Relaxed structures: P-3m1 La2O3(01-11) on R-3m NaErS2(0001)

2 cells of La2O3(01-11) on 4 of NaErS2(0001), with [2-1-10] along [11-20]; the film is strained by −0.3% and −2.6% in the plane and +1.9% along its normal. The learned potential PET-MAD placed the film on the substrate, for up to three pairs of terminations. DFT then relaxed up to 6 Å on each side of the interface, with the rest of the substrate held and the rest of the film rigid, and the same atoms of each slab alone.

The interface (12 Er, 28 La, 12 Na, 42 O and 24 S atoms), relaxed in r2SCAN+rVV10:
118
Lattice="-1.957 3.3896 0 -11.7419 -6.7792 0 0 0 53.76" pbc="T T F"
Na -9.812 -3.405 6.619
Na -3.941 -0.015 6.619
S -11.741 -4.517 8.039
S -7.835 -4.523 7.985
S -5.87 -1.127 8.039
S -1.964 -1.134 7.985
Er -7.814 -2.253 9.52
Er -1.943 1.136 9.52
Er -9.808 -5.661 9.569
Er -3.937 -2.271 9.569
S -9.768 -3.377 11.071
S -5.891 -3.4 11.075
S -3.897 0.012 11.071
S -0.02 -0.01 11.075
Na -11.742 -4.519 12.854
Na -7.828 -4.52 12.854
Na -5.871 -1.13 12.854
Na -1.957 -1.13 12.854
S -9.785 -5.649 14.63
S -7.828 -2.26 14.63
S -3.914 -2.26 14.63
S -1.957 1.13 14.63
Er -9.785 -3.39 16.127
Er -5.871 -3.39 16.127
Er -3.914 0 16.127
Er 0 0 16.127
S -11.742 -4.519 17.624
S -7.828 -4.52 17.624
S -5.871 -1.13 17.624
S -1.957 -1.13 17.624
Na -9.785 -5.649 19.4
Na -7.828 -2.26 19.4
Na -3.914 -2.26 19.4
Na -1.957 1.13 19.4
S -13.679 -3.414 21.154
S -9.779 -3.386 21.199
S -5.883 -3.376 21.178
S -3.918 -0.016 21.187
Er -11.742 -4.563 22.663
Er -7.81 -4.503 22.695
Er -5.909 -1.127 22.681
Er -3.881 2.258 22.659
S -11.752 -2.326 24.165
S -7.824 -2.218 24.208
S -3.951 -2.246 24.165
S -1.908 1.108 24.16
Na -9.738 -3.483 25.512
Na -3.918 0.071 25.456
O -8.562 -4.023 27.394
O -3.62 0.989 27.443
La -8.491 -1.706 28.02
La -1.595 -0.115 28.032
O -12.732 -4.233 28.502
O -5.895 -2.544 28.506
La -10.251 -5.05 28.622
La -5.36 0.021 28.65
O -10.256 -2.772 29.253
O -3.398 -1.121 29.274
O -8.047 -1.514 30.339
O -1.191 0.163 30.34
La -12.932 -4.356 31.025
La -6.096 -2.649 31.03
O -10.377 -5.12 31.18
O -5.479 -0.049 31.193
La -9.828 -2.547 31.549
La -2.97 -0.862 31.561
O -7.891 -3.688 32.276
O -2.989 1.388 32.278
O -12.408 -4.036 33.37
O -5.558 -2.341 33.37
La -10.454 -5.186 34.079
La -5.561 -0.101 34.079
O -9.891 -2.591 34.326
O -3.042 -0.896 34.326
La -7.372 -3.389 34.561
La -2.48 1.696 34.561
O -7.376 -1.148 35.275
O -0.526 0.547 35.275
O -10.031 -4.924 36.392
O -5.138 0.161 36.392
La -10.034 -2.683 37.1
La -3.184 -0.988 37.1
O -7.514 -3.478 37.347
O -2.622 1.606 37.347
La -11.845 -5.971 37.582
La -6.952 -0.886 37.582
O -11.848 -3.73 38.297
O -4.998 -2.035 38.297
O -9.611 -2.421 39.413
O -2.761 -0.727 39.413
La -7.657 -3.571 40.121
La -2.765 1.514 40.121
O -11.987 -6.061 40.368
O -7.094 -0.976 40.368
La -11.425 -3.469 40.603
La -4.575 -1.774 40.603
O -9.471 -4.617 41.318
O -4.579 0.467 41.318
O -7.191 -3.292 42.408
O -2.299 1.792 42.408
La -12.095 -6.124 43.084
La -7.202 -1.04 43.084
O -11.541 -3.544 43.461
O -4.691 -1.849 43.461
La -8.999 -4.336 43.648
La -4.107 0.749 43.648
O -8.979 -2.064 44.301
O -2.13 -0.37 44.301
O -11.681 -5.887 45.369
O -6.788 -0.803 45.369
La -11.714 -3.647 46.045
La -4.864 -1.952 46.045
O -9.224 -4.457 46.189
O -4.331 0.628 46.189
La -8.553 -1.822 46.591
La -1.704 -0.127 46.591
O -6.58 -2.945 47.21
O -1.687 2.14 47.21

The strained slab of P-3m1 La2O3(01-11) alone (28 La and 42 O atoms), relaxed in r2SCAN+rVV10:
70
Lattice="-1.957 3.3896 0 -11.7419 -6.7792 0 0 0 33.6" pbc="T T F"
O -8.518 -4.071 6.893
O -3.626 1.013 6.893
La -8.52 -1.813 7.524
La -1.671 -0.119 7.524
O -12.735 -4.242 7.918
O -5.886 -2.547 7.918
La -10.251 -5.072 8.062
La -5.359 0.013 8.062
O -10.279 -2.827 8.743
O -3.429 -1.133 8.743
O -8.064 -1.548 9.814
O -1.215 0.147 9.814
La -12.951 -4.369 10.484
La -6.101 -2.674 10.484
O -10.401 -5.158 10.664
O -5.509 -0.073 10.664
La -9.848 -2.579 11.033
La -2.999 -0.884 11.033
O -7.909 -3.718 11.736
O -3.016 1.367 11.736
O -12.454 -4.074 12.828
O -5.604 -2.38 12.828
La -10.5 -5.224 13.536
La -5.608 -0.139 13.536
O -9.937 -2.629 13.783
O -3.088 -0.934 13.783
La -7.418 -3.427 14.018
La -2.526 1.658 14.018
O -7.422 -1.186 14.733
O -0.572 0.509 14.733
O -10.077 -4.962 15.849
O -5.184 0.123 15.849
La -10.08 -2.721 16.558
La -3.231 -1.027 16.558
O -7.56 -3.517 16.804
O -2.668 1.568 16.804
La -11.891 -6.009 17.039
La -6.998 -0.925 17.039
O -11.894 -3.768 17.754
O -5.045 -2.073 17.754
O -9.657 -2.46 18.87
O -2.807 -0.765 18.87
La -7.703 -3.609 19.579
La -2.811 1.476 19.579
O -12.033 -6.099 19.825
O -7.14 -1.014 19.825
La -11.471 -3.507 20.061
La -4.621 -1.812 20.061
O -9.517 -4.655 20.775
O -4.625 0.429 20.775
O -7.238 -3.33 21.865
O -2.345 1.754 21.865
La -7.248 -1.078 22.542
La -0.399 0.617 22.542
O -11.587 -3.582 22.919
O -4.737 -1.887 22.919
La -9.045 -4.374 23.105
La -4.153 0.71 23.105
O -9.025 -2.103 23.758
O -2.176 -0.408 23.758
O -11.727 -5.925 24.826
O -6.834 -0.841 24.826
La -11.76 -3.685 25.502
La -4.91 -1.99 25.502
O -9.27 -4.495 25.646
O -4.378 0.589 25.646
La -8.6 -1.86 26.049
La -1.75 -0.165 26.049
O -6.626 -2.983 26.667
O -1.733 2.102 26.667
